Relaxed structures: Fm-3m PbF2(110) on I-42d CuInSe2(110)

2 cells of PbF2(110) on 1 of CuInSe2(110), with [1-12] along [1-11]; the film is strained by −1.5% and −1.8% in the plane and +1.9% along its normal. The learned potential PET-MAD placed the film on the substrate, for up to three pairs of terminations. DFT then relaxed up to 6 Å on each side of the interface, with the rest of the substrate held and the rest of the film rigid, and the same atoms of each slab alone.

The interface (11 Cu, 36 F, 11 In, 18 Pb and 22 Se atoms), relaxed in r2SCAN+rVV10:
98
Lattice="7.1032 0 0 -2.3901 6.689 0 0 0 53.76" pbc="T T F"
Se 2.552 0.927 6.899
Se 4.715 4.078 7.066
Cu 2.667 3.074 7.787
In -1.908 6.515 7.771
Cu 3.309 0.126 9.008
Se 1.193 4.343 9.111
In 5.916 3.265 9.213
Se 5.732 0.689 9.344
Se 2.285 0.762 11.112
In 2.359 3.377 11.235
Cu 4.705 6.684 11.219
Se 4.801 4.273 11.37
Se 5.988 0.937 13.16
In 3.552 0 13.284
Cu -1.195 3.345 13.284
Se 1.099 4.08 13.407
Se 4.65 4.08 15.206
In 0 0 15.329
Cu 2.357 3.345 15.329
Se 2.436 0.937 15.453
Se 1.241 4.282 17.251
Cu 3.552 0 17.375
In -1.195 3.345 17.375
Se 5.845 0.735 17.498
Se 2.294 0.735 19.297
Cu 0 0 19.421
In 2.357 3.345 19.421
Se 4.793 4.282 19.544
Se 5.988 0.937 21.343
In 3.552 0 21.466
Cu -1.195 3.345 21.466
Se 1.099 4.08 21.59
Se 4.662 4.113 23.374
In -0.011 0.029 23.523
Cu 2.369 3.354 23.516
Se 2.431 0.939 23.645
In -1.104 3.426 25.504
Se 1.337 4.306 25.486
Se 5.719 0.828 25.623
Cu 3.407 0.016 25.657
Cu -2.173 6.66 27.038
In 2.65 3.125 27.434
Se 2.325 0.647 27.681
Se 4.879 4.383 27.654
F 1.923 3.751 29.32
F 6.667 0.367 29.941
Pb -0.524 2.849 29.901
Pb 1.871 6.335 29.88
F 4.319 2.058 30.001
F -0.169 5.179 30.399
F 3.127 0.492 31.905
F 0.613 2.147 31.927
Pb 3.051 2.937 31.916
F 5.375 3.669 31.911
F 2.977 5.475 31.945
Pb -1.687 6.257 31.894
F 4.135 2.168 33.992
F 6.588 0.44 34.112
Pb -0.518 2.945 34.075
F 1.848 3.777 34.089
F -0.534 5.455 34.092
Pb 1.841 6.285 34.064
F 3.055 0.428 36.181
F 0.645 2.124 36.181
Pb 3.027 2.945 36.184
F 5.412 3.772 36.181
F 3.002 5.468 36.181
Pb -1.719 6.289 36.184
F 6.607 0.428 38.303
F 4.197 2.124 38.304
Pb -0.524 2.945 38.307
F 1.86 3.772 38.303
F -0.549 5.468 38.304
Pb 1.832 6.289 38.307
F 3.055 0.428 40.426
F 0.645 2.124 40.426
Pb 3.027 2.945 40.429
F 5.412 3.772 40.426
F 3.002 5.468 40.426
Pb -1.719 6.289 40.429
F 6.596 0.435 42.529
F 4.212 2.116 42.529
Pb -0.526 2.943 42.522
F 1.85 3.779 42.529
F -0.535 5.46 42.529
Pb 1.831 6.288 42.522
F 3.109 0.39 44.787
F 0.594 2.153 44.781
Pb 3.026 2.942 44.788
F 5.465 3.734 44.787
F 2.95 5.498 44.781
Pb -1.721 6.287 44.788
F 6.556 0.468 46.666
F 4.261 2.076 46.662
Pb -0.533 2.932 46.726
F 1.81 3.813 46.666
F -0.485 5.42 46.662
Pb 1.823 6.277 46.726

The strained slab of Fm-3m PbF2(110) alone (36 F and 18 Pb atoms), relaxed in r2SCAN+rVV10:
54
Lattice="7.1032 0 0 -2.3901 6.689 0 0 0 30.24" pbc="T T F"
Pb -0.51 2.959 6.729
Pb 1.848 6.302 6.73
F 6.562 0.485 6.798
F 4.276 2.094 6.796
F 1.817 3.83 6.794
F -0.47 5.442 6.798
F 3.124 0.403 8.651
F 0.608 2.176 8.651
Pb 3.044 2.962 8.656
F 5.479 3.748 8.652
F 2.965 5.519 8.652
Pb -1.703 6.306 8.659
F 6.612 0.452 10.91
F 4.227 2.134 10.909
Pb -0.507 2.964 10.912
F 1.865 3.797 10.908
F -0.52 5.479 10.911
Pb 1.85 6.309 10.913
F 3.071 0.447 12.996
F 0.662 2.143 12.996
Pb 3.044 2.964 12.999
F 5.428 3.792 12.996
F 3.018 5.488 12.996
Pb -1.703 6.309 12.999
F 6.623 0.447 15.118
F 4.213 2.143 15.118
Pb -0.508 2.964 15.121
F 1.876 3.792 15.118
F -0.533 5.488 15.118
Pb 1.849 6.309 15.121
F 3.071 0.447 17.241
F 0.662 2.143 17.241
Pb 3.044 2.964 17.244
F 5.428 3.792 17.241
F 3.018 5.488 17.241
Pb -1.703 6.309 17.244
F 6.613 0.454 19.344
F 4.228 2.135 19.344
Pb -0.509 2.963 19.337
F 1.866 3.799 19.344
F -0.518 5.479 19.344
Pb 1.847 6.307 19.337
F 3.125 0.409 21.602
F 0.61 2.172 21.596
Pb 3.042 2.961 21.603
F 5.481 3.754 21.602
F 2.966 5.517 21.596
Pb -1.705 6.306 21.603
F 6.573 0.488 23.48
F 4.277 2.095 23.477
Pb -0.517 2.951 23.541
F 1.826 3.832 23.48
F -0.469 5.439 23.477
Pb 1.839 6.296 23.541
